Relaxed surfaces of Ge3Si (I-42d)

Miller indices refer to the conventional cell with roughly a = 5.6 Å, c = 11.2 Å. A slab's termination, or an adsorbate's site, needn't be the most stable one. Unless it was free, the lattice is the bulk crystal's, which may come from another functional.

A (100) slab with S added as an adsorbate (Ge18SSi6), relaxed in r2SCAN with the first 14 atoms held:
25
Lattice="5.608 0 0 0 11.2144 0 0 0 22.312" pbc="T T F"
Ge 4.4 10.433 5.664
Ge 0.408 1.092 6.404
Ge 3.232 5.004 6.75
Si 2.6 0.044 7.167
Si 5.186 3.195 7.262
Ge 5.149 8.825 7.354
Ge 1.416 4.277 8.443
Ge 4.139 6.785 8.364
Ge 4.128 1.333 8.526
Ge 1.499 9.627 8.542
Ge 2.804 2.879 9.906
Si 0 5.668 9.906
Si 2.804 8.122 9.906
Ge 0 11.075 9.906
Ge 4.074 9.624 11.249
Ge 1.451 1.347 11.284
Ge 4.193 4.314 11.344
Ge 1.457 6.835 11.428
Ge 0.383 8.803 12.474
Si 0.14 2.956 12.618
Si 2.857 11.148 12.651
Ge 2.93 5.642 13.108
Ge 4.996 0.859 13.475
S 1.511 3.913 13.913
Ge 1.107 10.331 14.238

A (100) slab with S added as an adsorbate (Ge18SSi6), relaxed in r2SCAN with the first 14 atoms held:
25
Lattice="5.608 0 0 0 11.2144 0 0 0 22.312" pbc="T T F"
Ge 4.4 10.433 5.664
Ge 0.408 1.092 6.404
Ge 3.232 5.004 6.75
Si 2.6 0.044 7.167
Si 5.186 3.195 7.262
Ge 5.149 8.825 7.354
Ge 1.416 4.277 8.443
Ge 4.139 6.785 8.364
Ge 4.128 1.333 8.526
Ge 1.499 9.627 8.542
Ge 2.804 2.879 9.906
Si 0 5.668 9.906
Si 2.804 8.122 9.906
Ge 0 11.075 9.906
Ge 4.078 9.636 11.249
Ge 1.489 1.366 11.342
Ge 4.41 4.054 11.34
Ge 1.314 6.982 11.409
Ge 3.176 5.829 12.475
Si 2.71 11.031 12.714
Ge 5.602 8.524 12.802
Si 0.276 2.825 12.866
Ge 4.894 0.723 13.392
S 4.22 7.03 13.99
Ge 0.975 10.255 14.367

A (100) slab with S added as an adsorbate (Ge18SSi6), relaxed in HSE06+D4 with the first 14 atoms held:
25
Lattice="5.608 0 0 0 11.2144 0 0 0 22.312" pbc="T T F"
Ge 4.4 10.433 5.664
Ge 0.408 1.092 6.404
Ge 3.232 5.004 6.75
Si 2.6 0.044 7.167
Si 5.186 3.195 7.262
Ge 5.149 8.825 7.354
Ge 1.416 4.277 8.443
Ge 4.139 6.785 8.364
Ge 4.128 1.333 8.526
Ge 1.499 9.627 8.542
Ge 2.804 2.879 9.906
Si 0 5.668 9.906
Si 2.804 8.122 9.906
Ge 0 11.075 9.906
Ge 1.46 1.343 11.243
Ge 4.066 9.626 11.23
Ge 4.192 4.313 11.328
Ge 1.465 6.822 11.419
Ge 0.402 8.82 12.421
Si 0.16 2.958 12.568
Si 2.847 11.154 12.613
Ge 2.936 5.627 13.1
Ge 4.997 0.865 13.419
S 1.526 3.881 13.882
Ge 1.111 10.335 14.211
